Relaxed structures: Im-3m W(100) on Pm-3m TiTc(100)

1 cell of W(100) on 1 of TiTc(100), with [010] along [010]; the film is strained by −2.2% and −2.2% in the plane and +1.8% along its normal. The learned potential PET-MAD placed the film on the substrate, for up to three pairs of terminations. DFT then relaxed up to 6 Å on each side of the interface, with the rest of the substrate held and the rest of the film rigid, and the same atoms of each slab alone.

The interface (4 Tc, 4 Ti and 8 W atoms), relaxed in r2SCAN+rVV10:
16
Lattice="3.088 0 0 0 3.088 0 0 0 38.4" pbc="T T F"
Ti 0.009 3.086 7.569
Tc 1.55 1.543 8.856
Ti 0.004 0.001 10.492
Tc 1.547 1.544 11.985
Ti 0.003 3.087 13.537
Tc 1.546 1.541 15.109
Ti 0.002 3.082 16.572
Tc 1.546 1.538 18.231
W 0.002 3.081 19.711
W 1.546 1.537 21.372
W 0.002 3.08 22.954
W 1.546 1.536 24.592
W 0.002 3.08 26.192
W 1.546 1.536 27.772
W 0.004 3.081 29.431
W 1.553 1.535 30.888

The slab of Pm-3m TiTc(100) alone (4 Tc and 4 Ti atoms), relaxed in r2SCAN+rVV10:
8
Lattice="3.088 0 0 0 3.088 0 0 0 24" pbc="T T F"
Ti 0.009 3.086 6.79
Tc 1.55 1.543 8.076
Ti 0.004 0.001 9.713
Tc 1.547 1.544 11.205
Ti 0.002 0 12.761
Tc 1.546 1.543 14.304
Ti 0.003 3.087 15.842
Tc 1.546 1.541 17.253

The strained slab of Im-3m W(100) alone (8 W atoms), relaxed in r2SCAN+rVV10:
8
Lattice="3.088 0 0 0 3.088 0 0 0 25.6" pbc="T T F"
W 0.002 3.075 7.322
W 1.545 1.532 8.77
W 0.001 3.076 10.397
W 1.545 1.532 11.999
W 0.001 3.076 13.609
W 1.545 1.532 15.189
W 0.004 3.077 16.848
W 1.553 1.531 18.304
